Relaxed structures from a DFT study of randomly placed interstitial O atoms in Ti (P63/mmc); 6.2 per 100 lattice sites

They can include metastable forms, forms that only their symmetry keeps from distorting, and reference structures, such as a clean host or a free molecule. Many lattices were held, and may come from another functional. Learned potentials proposed many of the starting structures, and made any amorphous part.

A periodic cell (12 O and 192 Ti atoms), relaxed in PBEsol with the lattice free:
204
Lattice="11.6374 0.0043 9.2699 -5.8143 -10.0529 9.2596 5.8137 -10.0606 -9.2682" pbc="T T T"
Ti 5.779 -11.727 -5.796
Ti 4.343 -9.212 -5.792
Ti 7.241 -9.206 -5.8
Ti 2.904 -13.413 -3.477
Ti 5.798 -13.416 -3.465
Ti 4.345 -10.898 -3.48
Ti 7.26 -10.896 -3.473
Ti 10.173 -10.904 -3.473
Ti 2.899 -8.39 -3.478
Ti 5.804 -8.405 -3.486
Ti 8.716 -8.413 -3.477
Ti 4.341 -5.89 -3.479
Ti 2.916 -16.74 -1.193
Ti 4.345 -14.252 -1.188
Ti 7.27 -14.254 -1.211
Ti 1.458 -14.234 -1.166
Ti 2.904 -11.724 -1.178
Ti 5.809 -11.725 -1.198
Ti 8.712 -11.722 -1.208
Ti 11.614 -11.704 -1.178
Ti 1.455 -9.215 -1.165
Ti 4.352 -9.215 -1.179
Ti 7.256 -9.207 -1.191
Ti 10.155 -9.228 -1.16
Ti 13.088 -9.222 -1.159
Ti 2.882 -6.718 -1.183
Ti 5.798 -6.718 -1.226
Ti 8.727 -6.726 -1.217
Ti 1.459 -4.2 -1.212
Ti 4.362 -4.199 -1.236
O 7.269 -12.577 -0.009
O 8.741 -5.054 0.004
O 5.798 -5.047 0.002
O 1.448 -2.529 -0.002
Ti 1.452 -10.895 1.143
Ti 0.002 -8.38 1.148
Ti -0.024 -18.421 1.189
Ti 2.877 -18.432 1.183
Ti 1.449 -15.911 1.152
Ti 4.333 -15.928 1.168
Ti 7.265 -15.938 1.187
Ti 0.007 -13.41 1.162
Ti 2.897 -13.405 1.152
Ti 5.807 -13.401 1.191
Ti 8.724 -13.4 1.196
Ti 11.654 -13.402 1.214
Ti 4.337 -10.882 1.164
Ti 7.273 -10.894 1.193
Ti 10.199 -10.892 1.184
Ti 13.083 -10.891 1.177
Ti 15.976 -10.883 1.197
Ti 2.903 -8.38 1.159
Ti 5.81 -8.404 1.194
Ti 8.73 -8.405 1.2
Ti 11.632 -8.39 1.172
Ti 14.531 -8.382 1.169
Ti 1.451 -5.89 1.183
Ti 4.36 -5.883 1.213
Ti 7.268 -5.9 1.215
Ti 10.179 -5.886 1.219
Ti -0.011 -3.352 1.205
Ti 2.89 -3.372 1.219
Ti 5.801 -3.357 1.213
Ti 1.446 -0.84 1.196
Ti 4.35 -19.261 3.422
Ti 2.886 -16.753 3.437
Ti 5.821 -16.757 3.432
Ti 8.742 -16.755 3.422
Ti 4.354 -14.241 3.432
Ti 7.272 -14.221 3.418
Ti 2.897 -11.729 3.448
Ti 5.805 -11.693 3.433
Ti 1.44 -9.22 3.446
Ti 0.004 -16.747 3.461
Ti -1.439 -14.251 3.461
Ti 1.46 -14.246 3.457
Ti 10.183 -14.231 3.469
Ti 13.104 -14.245 3.469
Ti 0.007 -11.731 3.457
Ti 8.749 -11.712 3.458
Ti 11.639 -11.714 3.487
Ti 14.526 -11.727 3.483
Ti -1.453 -9.212 3.464
Ti 4.352 -9.217 3.48
Ti 7.284 -9.205 3.474
Ti 10.194 -9.214 3.482
Ti 13.09 -9.208 3.472
Ti -0.014 -6.712 3.471
Ti 2.878 -6.698 3.482
Ti 5.82 -6.707 3.486
Ti 8.744 -6.714 3.482
Ti 11.649 -6.715 3.481
Ti 14.558 -6.707 3.472
Ti -1.463 -4.193 3.489
Ti 1.43 -4.193 3.471
Ti 4.343 -4.178 3.476
Ti 7.274 -4.192 3.459
Ti 10.202 -4.197 3.48
Ti 2.896 -1.663 3.459
Ti 5.796 -1.665 3.461
O 7.267 -17.6 4.636
O 5.82 -15.067 4.631
Ti 2.908 -8.391 5.746
Ti 8.718 -18.432 5.846
Ti 1.45 -15.954 5.787
Ti 4.361 -15.92 5.831
Ti 7.276 -15.928 5.833
Ti 10.2 -15.913 5.829
Ti 13.093 -15.912 5.802
Ti -2.908 -13.416 5.767
Ti -0.003 -13.416 5.771
Ti 2.892 -13.391 5.799
Ti 5.837 -13.399 5.836
Ti 8.772 -13.4 5.827
Ti 11.657 -13.405 5.792
Ti -1.452 -10.894 5.768
Ti 1.457 -10.867 5.77
Ti 4.379 -10.911 5.757
Ti 7.284 -10.886 5.797
Ti 10.194 -10.89 5.792
Ti 13.09 -10.885 5.791
Ti -2.901 -8.36 5.787
Ti 0.011 -8.379 5.771
Ti 5.826 -8.395 5.757
Ti 8.738 -8.392 5.791
Ti 11.641 -8.383 5.793
Ti -1.447 -5.868 5.788
Ti 1.437 -5.871 5.766
Ti 4.351 -5.865 5.759
Ti 7.307 -5.872 5.798
Ti 10.196 -5.876 5.796
Ti 13.09 -5.88 5.785
Ti 8.751 -3.365 5.812
Ti 11.63 -3.362 5.809
Ti 2.912 -3.349 5.789
Ti 5.82 -3.345 5.805
Ti 7.28 -0.861 5.848
Ti 5.802 -18.456 5.854
O 4.364 -7.557 6.94
Ti 4.356 -14.246 8.035
Ti -2.919 -11.729 8.049
Ti 0.011 -11.733 8.016
Ti 2.92 -11.718 8.038
Ti -4.362 -9.195 8.045
Ti -1.452 -9.219 8.04
Ti 10.202 -19.259 8.097
Ti 5.844 -16.767 8.081
Ti 11.648 -16.752 8.108
Ti 8.759 -16.736 8.11
Ti 1.457 -14.256 8.068
Ti 7.297 -14.229 8.066
Ti 10.222 -14.237 8.094
Ti 5.823 -11.704 8.077
Ti 8.734 -11.711 8.077
Ti 11.64 -11.72 8.097
Ti 1.438 -9.194 8.096
Ti 4.354 -9.229 8.137
Ti 7.301 -9.197 8.105
Ti 10.198 -9.21 8.099
Ti 0 -6.694 8.092
Ti 2.893 -6.711 8.12
Ti 5.795 -6.677 8.097
Ti 8.756 -6.706 8.092
Ti 11.643 -6.697 8.104
Ti 4.383 -4.163 8.073
Ti 7.285 -4.16 8.069
Ti 10.168 -4.201 8.091
Ti 8.736 -1.678 8.101
Ti 11.62 -1.692 8.068
O -2.908 -10.046 9.249
O 1.458 -12.559 9.257
O 7.276 -12.564 9.27
O 5.844 -5.004 9.272
Ti 10.186 -15.915 10.441
Ti 10.204 -10.879 10.441
Ti -0.008 -8.371 10.435
Ti 2.906 -8.386 10.431
Ti 5.851 -8.386 10.43
Ti 8.745 -8.369 10.442
Ti 10.19 -5.864 10.448
Ti 7.275 -15.944 10.457
Ti 2.92 -13.416 10.472
Ti 5.837 -13.413 10.476
Ti 8.742 -13.411 10.46
Ti -1.458 -10.884 10.463
Ti 1.443 -10.905 10.467
Ti 4.373 -10.901 10.473
Ti 7.285 -10.887 10.469
Ti 4.386 -5.854 10.454
Ti 7.3 -5.861 10.455
Ti 8.751 -3.341 10.465
Ti 7.287 -14.259 12.728
Ti 2.91 -11.719 12.703
Ti 5.838 -11.736 12.721
Ti 8.75 -11.719 12.727
Ti 1.461 -9.203 12.694
Ti 4.386 -9.211 12.702
Ti 7.283 -9.199 12.742
Ti 5.841 -6.695 12.725
Ti 8.731 -6.696 12.749
O 2.912 -10.048 13.901
Ti 4.374 -10.872 15.094
Ti 7.267 -10.89 15.07
Ti 5.823 -8.348 15.076

A periodic cell (12 O and 192 Ti atoms), relaxed in PBEsol with the lattice free:
204
Lattice="-8.73 10.061 -4.6316 -2.9151 5.0271 13.897 11.635 10.0542 -0.0052" pbc="T T T"
Ti -7.276 9.219 -3.481
Ti -5.844 11.728 -3.488
Ti -2.927 11.753 -3.494
Ti -4.356 14.263 -3.476
Ti 2.921 16.777 -3.463
Ti 1.452 19.274 -3.467
Ti -1.451 14.257 -3.442
Ti -0.002 16.78 -3.434
O 0.004 10.06 -2.321
Ti -1.421 5.882 -1.153
Ti 1.453 5.859 -1.16
Ti -5.834 8.401 -1.155
Ti -7.261 10.891 -1.171
Ti -4.366 10.919 -1.156
Ti 7.25 10.892 -1.155
Ti -5.787 13.404 -1.183
Ti 5.767 13.405 -1.159
Ti 8.738 13.388 -1.16
Ti -1.477 15.945 -1.178
Ti 4.336 15.921 -1.16
Ti 1.465 15.951 -1.171
Ti 2.909 18.444 -1.161
Ti -0.013 18.469 -1.156
Ti -4.395 5.877 -1.142
Ti -2.919 8.411 -1.126
Ti 0.009 8.39 -1.124
Ti 2.915 8.372 -1.14
Ti -1.454 10.921 -1.138
Ti 1.454 10.908 -1.121
Ti 4.334 10.893 -1.142
Ti -2.916 13.421 -1.147
Ti -0.001 13.438 -1.146
Ti 2.902 13.406 -1.143
Ti -0.002 1.655 1.138
Ti -1.459 4.173 1.121
Ti -2.922 6.698 1.11
Ti 0.018 6.707 1.143
Ti 2.911 6.698 1.142
Ti -7.288 9.223 1.133
Ti -4.371 9.225 1.114
Ti -1.448 9.224 1.11
Ti 1.474 9.219 1.148
Ti -8.727 11.698 1.14
Ti -5.824 11.733 1.141
Ti -2.929 11.725 1.139
Ti 0.001 11.746 1.142
Ti 8.732 11.697 1.137
Ti 7.267 14.203 1.099
Ti 0.007 16.755 1.141
Ti 5.789 16.77 1.101
Ti 1.455 19.238 1.134
Ti 1.463 4.188 1.164
Ti 5.794 6.719 1.174
Ti 4.368 9.22 1.155
Ti 7.268 9.208 1.164
Ti 2.913 11.742 1.171
Ti 5.802 11.726 1.16
Ti -7.243 14.243 1.183
Ti -4.379 14.228 1.173
Ti -1.445 14.239 1.164
Ti 4.365 14.247 1.155
Ti 1.464 14.258 1.156
Ti 2.908 16.75 1.157
Ti -2.911 16.767 1.157
Ti -1.462 19.265 1.152
O -2.928 5.015 2.306
O -4.374 7.548 2.31
O 1.429 22.601 2.322
Ti 0.045 3.332 3.44
Ti 1.483 5.872 3.427
Ti -2.883 13.41 3.436
Ti 0.022 13.41 3.446
Ti -4.361 15.927 3.429
Ti -1.449 15.94 3.421
Ti -2.925 18.459 3.437
Ti -1.451 5.819 3.48
Ti -4.386 5.866 3.505
Ti 4.36 5.864 3.467
Ti -5.841 8.371 3.512
Ti -2.925 8.414 3.514
Ti 0.01 8.402 3.467
Ti 2.918 8.374 3.455
Ti 5.809 8.39 3.472
Ti -7.27 10.875 3.502
Ti -4.372 10.913 3.493
Ti -1.443 10.907 3.451
Ti 1.449 10.898 3.471
Ti 4.348 10.89 3.48
Ti 7.255 10.887 3.469
Ti 10.183 10.891 3.487
Ti -8.734 13.399 3.503
Ti -5.835 13.397 3.481
Ti 2.9 13.42 3.471
Ti 5.785 13.394 3.503
Ti 8.682 13.4 3.522
Ti 1.442 15.937 3.465
Ti 4.332 15.919 3.505
Ti -0.004 18.438 3.466
Ti 2.893 18.438 3.483
Ti 1.445 20.934 3.514
O 0.044 5.027 4.619
O -2.893 15.1 4.615
Ti -2.907 6.709 5.733
Ti -1.433 9.237 5.741
Ti -1.408 4.134 5.768
Ti -0.014 6.693 5.79
Ti 2.927 6.721 5.797
Ti -4.384 9.217 5.754
Ti 1.481 9.222 5.752
Ti 4.356 9.217 5.785
Ti -8.737 11.733 5.777
Ti -5.832 11.724 5.776
Ti -2.905 11.701 5.76
Ti -0.006 11.742 5.767
Ti 2.909 11.736 5.775
Ti 5.822 11.707 5.785
Ti 8.719 11.68 5.759
Ti -7.289 14.244 5.768
Ti -4.327 14.227 5.772
Ti 1.462 14.238 5.79
Ti 4.36 14.218 5.792
Ti 7.239 14.23 5.765
Ti -10.193 14.251 5.786
Ti -1.427 14.264 5.808
Ti 2.89 16.744 5.802
Ti 5.805 16.728 5.785
Ti -5.827 16.754 5.776
Ti -2.908 16.769 5.809
Ti 0.014 16.772 5.809
Ti -4.359 19.29 5.774
Ti -1.45 19.269 5.796
Ti 1.439 19.272 5.795
Ti 4.323 19.267 5.808
Ti -0.015 21.79 5.772
O -1.457 7.556 6.943
O -4.366 12.571 6.952
Ti -1.47 5.874 8.139
Ti 1.483 5.859 8.112
Ti -5.841 8.378 8.074
Ti -2.919 8.403 8.11
Ti -0.01 8.397 8.145
Ti 2.911 8.388 8.112
Ti -7.31 10.902 8.085
Ti -4.404 10.903 8.125
Ti -1.435 10.91 8.14
Ti 1.456 10.903 8.085
Ti 4.349 10.909 8.097
Ti 7.238 10.882 8.131
Ti -8.735 13.408 8.122
Ti -5.833 13.431 8.136
Ti -2.903 13.405 8.137
Ti 0.02 13.401 8.108
Ti 2.905 13.409 8.101
Ti 5.808 13.405 8.108
Ti 8.714 13.401 8.145
Ti -1.442 15.948 8.101
Ti 1.432 15.904 8.087
Ti 4.356 15.91 8.067
Ti 7.258 15.904 8.101
Ti -4.371 15.95 8.125
Ti -0.004 18.449 8.086
Ti 2.872 18.414 8.071
Ti -5.829 18.452 8.117
Ti -2.916 18.474 8.067
Ti -1.464 20.982 8.068
Ti 1.438 20.967 8.086
Ti 0 23.471 8.101
Ti -7.292 15.926 8.151
O -5.839 10.046 9.288
O 4.345 17.578 9.274
O -2.918 20.142 9.263
Ti -2.933 6.695 10.408
Ti 0.004 6.697 10.383
Ti -1.479 9.221 10.398
Ti 1.451 9.227 10.383
Ti -2.892 11.721 10.407
Ti 0.008 11.735 10.404
Ti 2.884 11.733 10.404
Ti 5.806 11.747 10.431
Ti -7.295 14.248 10.435
Ti 1.442 14.246 10.429
Ti 4.347 14.221 10.44
Ti 7.27 14.242 10.431
Ti -4.371 14.255 10.381
Ti -1.445 14.251 10.39
Ti -2.904 16.77 10.402
Ti 0.013 16.776 10.414
Ti -4.364 9.217 10.484
Ti -8.752 11.742 10.456
Ti -5.856 11.737 10.47
Ti 5.799 16.717 10.478
Ti 2.889 16.751 10.474
Ti -1.459 19.293 10.452
Ti 1.431 19.286 10.456
Ti 4.353 19.256 10.479
O 1.44 7.546 11.58
Ti -2.885 8.371 12.747
Ti 1.451 10.919 12.748
Ti 4.356 10.923 12.703
Ti 2.891 13.415 12.731
Ti 5.813 13.448 12.72
Ti 7.283 15.919 12.745
Ti -1.475 5.856 12.751
Ti -0.005 8.392 12.779

A periodic cell (12 O and 192 Ti atoms), relaxed in PBEsol with the lattice free:
204
Lattice="1.4498 -2.5105 13.9001 -13.0923 -7.5504 0.0012 7.271 -12.5788 -4.6403" pbc="T T T"
O 2.897 -15.093 -4.632
Ti -5.813 -18.457 -3.511
Ti -2.909 -18.457 -3.487
Ti -4.337 -15.928 -3.508
Ti -1.452 -15.944 -3.471
Ti -0.029 -13.413 -3.461
Ti 5.826 -13.431 -3.475
Ti 4.357 -10.905 -3.518
Ti 1.443 -15.942 -3.45
Ti 2.895 -13.418 -3.439
O -7.271 -17.614 -2.323
Ti -2.917 -16.773 -1.151
Ti -4.374 -14.254 -1.17
Ti -1.465 -14.286 -1.154
Ti 1.429 -14.263 -1.177
Ti 4.372 -14.266 -1.157
Ti -5.833 -11.752 -1.162
Ti -2.909 -11.752 -1.166
Ti -8.734 -11.75 -1.162
Ti -0.001 -11.727 -1.168
Ti -4.39 -9.259 -1.166
Ti -7.303 -9.245 -1.162
Ti -1.469 -9.243 -1.2
Ti 1.488 -9.23 -1.206
Ti -2.901 -6.688 -1.203
Ti 0.002 -6.721 -1.204
Ti 2.915 -6.701 -1.191
Ti 1.457 -4.164 -1.198
Ti -4.32 -19.296 -1.141
Ti -5.813 -16.751 -1.141
Ti -0.016 -16.792 -1.15
Ti -7.273 -14.231 -1.148
Ti 2.868 -11.741 -1.135
Ti 5.818 -11.729 -1.114
Ti 4.374 -9.2 -1.148
O -1.454 -7.544 -0.003
O 1.461 -7.538 0.005
Ti -2.883 -18.451 1.141
Ti -5.783 -18.447 1.092
Ti -1.452 -15.96 1.138
Ti -7.269 -15.926 1.14
Ti -4.356 -15.928 1.145
Ti 1.444 -15.935 1.142
Ti -5.814 -13.43 1.149
Ti -2.914 -13.435 1.118
Ti -0.003 -13.421 1.107
Ti 2.906 -13.444 1.11
Ti 5.814 -13.422 1.118
Ti -7.281 -10.915 1.149
Ti -4.384 -10.925 1.122
Ti 1.436 -10.909 1.147
Ti 4.331 -10.899 1.1
Ti -11.63 -8.385 1.142
Ti -5.839 -8.405 1.13
Ti -7.299 -5.873 1.144
Ti -4.397 -5.877 1.149
Ti -8.708 -13.42 1.177
Ti -10.191 -10.896 1.163
Ti -1.474 -10.905 1.15
Ti -8.733 -8.398 1.157
Ti -2.91 -8.364 1.163
Ti 0.001 -8.381 1.203
Ti 2.907 -8.387 1.199
Ti 1.475 -5.852 1.214
Ti -1.462 -5.848 1.208
Ti -2.917 -3.364 1.197
Ti 0 -3.347 1.176
O -5.813 -20.124 2.31
O -1.463 -12.594 2.314
O 4.352 -12.579 2.317
O -4.387 -7.567 2.327
Ti -4.363 -19.273 3.513
Ti -1.453 -19.283 3.486
Ti -2.902 -16.778 3.492
Ti -0.005 -16.779 3.48
Ti 2.901 -16.778 3.469
Ti -5.811 -16.748 3.5
Ti -4.385 -14.267 3.496
Ti -1.465 -14.272 3.505
Ti 1.441 -14.272 3.493
Ti 4.339 -14.271 3.519
Ti 7.292 -14.261 3.516
Ti -7.271 -14.249 3.467
Ti -0.009 -11.75 3.51
Ti -8.734 -11.738 3.461
Ti -5.826 -11.741 3.481
Ti -2.925 -11.749 3.514
Ti 2.906 -11.724 3.519
Ti 5.823 -11.731 3.511
Ti -10.177 -9.225 3.462
Ti -7.296 -9.243 3.492
Ti -4.369 -9.242 3.523
Ti -1.449 -9.229 3.511
Ti 1.466 -9.24 3.477
Ti 4.38 -9.195 3.491
Ti -8.719 -6.704 3.485
Ti -5.831 -6.712 3.517
Ti -2.925 -6.698 3.507
Ti 0.004 -6.689 3.467
Ti 2.92 -6.7 3.467
Ti -4.368 -4.188 3.486
Ti -1.442 -4.176 3.484
Ti 1.46 -4.17 3.47
Ti 0.011 -1.679 3.478
Ti 5.808 -13.421 5.744
Ti -4.35 -20.965 5.779
Ti -2.898 -18.451 5.794
Ti -5.8 -18.424 5.768
Ti -0.003 -18.448 5.791
Ti -1.455 -15.951 5.792
Ti 4.348 -15.955 5.776
Ti -7.264 -15.927 5.769
Ti -4.354 -15.938 5.793
Ti 1.44 -15.932 5.776
Ti -8.702 -13.424 5.785
Ti -5.815 -13.424 5.784
Ti -2.922 -13.445 5.779
Ti -0.008 -13.437 5.774
Ti 2.883 -13.415 5.764
Ti -10.169 -10.886 5.783
Ti -7.272 -10.904 5.781
Ti -4.389 -10.92 5.81
Ti -1.459 -10.907 5.798
Ti 1.428 -10.895 5.778
Ti 4.351 -10.884 5.754
Ti -11.641 -8.409 5.752
Ti -8.734 -8.382 5.777
Ti -5.846 -8.395 5.776
Ti -2.907 -8.37 5.8
Ti 0.005 -8.389 5.795
Ti 2.923 -8.392 5.788
Ti -7.279 -5.876 5.807
Ti -4.374 -5.856 5.79
Ti -1.458 -5.862 5.791
Ti 1.449 -5.857 5.794
Ti -2.917 -3.376 5.768
Ti -0.012 -3.362 5.754
O 4.362 -12.568 6.941
Ti -0.02 -6.713 8.046
Ti 1.45 -4.16 8.048
Ti -4.347 -19.27 8.119
Ti -1.446 -19.283 8.108
Ti -5.814 -16.752 8.106
Ti -2.912 -16.764 8.104
Ti -0.007 -16.769 8.104
Ti 2.891 -16.76 8.075
Ti -7.256 -14.255 8.07
Ti -1.469 -14.256 8.096
Ti 1.422 -14.264 8.119
Ti 4.349 -14.251 8.118
Ti 7.29 -14.254 8.137
Ti -4.365 -14.248 8.101
Ti -2.913 -11.753 8.074
Ti -8.726 -11.735 8.055
Ti -5.844 -11.744 8.083
Ti 0.009 -11.742 8.08
Ti 2.897 -11.731 8.136
Ti 5.808 -11.719 8.142
Ti -10.153 -9.201 8.104
Ti -7.271 -9.218 8.088
Ti -4.372 -9.221 8.07
Ti -1.466 -9.235 8.055
Ti 1.466 -9.228 8.063
Ti 4.382 -9.194 8.091
Ti -5.818 -6.714 8.108
Ti -2.911 -6.678 8.084
Ti 2.898 -6.694 8.054
Ti -1.454 -4.188 8.104
O -10.179 -12.56 9.256
O -2.914 -10.064 9.263
O 1.448 -7.549 9.257
Ti -5.81 -18.439 10.383
Ti -7.255 -15.922 10.42
Ti -4.368 -15.929 10.407
Ti -1.456 -15.935 10.409
Ti -5.822 -13.422 10.437
Ti -2.916 -13.441 10.447
Ti -0.014 -13.424 10.41
Ti 2.888 -13.437 10.403
Ti -7.271 -10.889 10.444
Ti 4.356 -10.867 10.394
Ti -8.727 -8.383 10.436
Ti -5.842 -8.383 10.445
Ti -2.935 -8.385 10.45
Ti -4.386 -5.877 10.439
Ti -8.708 -13.398 10.459
Ti -10.198 -10.888 10.463
Ti -4.376 -10.91 10.456
Ti -1.477 -10.906 10.474
Ti 1.429 -10.932 10.458
Ti 2.914 -8.373 10.476
Ti -0.006 -8.344 10.475
Ti -1.475 -5.859 10.461
Ti 1.459 -5.852 10.451
Ti -0.019 -3.348 10.452
Ti -8.731 -11.724 12.728
Ti -10.175 -9.201 12.745
Ti -7.286 -9.23 12.744
Ti -4.395 -9.22 12.728
Ti -5.837 -6.713 12.727
Ti -2.921 -6.692 12.706
Ti -0.009 -6.668 12.704
Ti -1.473 -4.173 12.727
Ti 1.436 -4.157 12.736
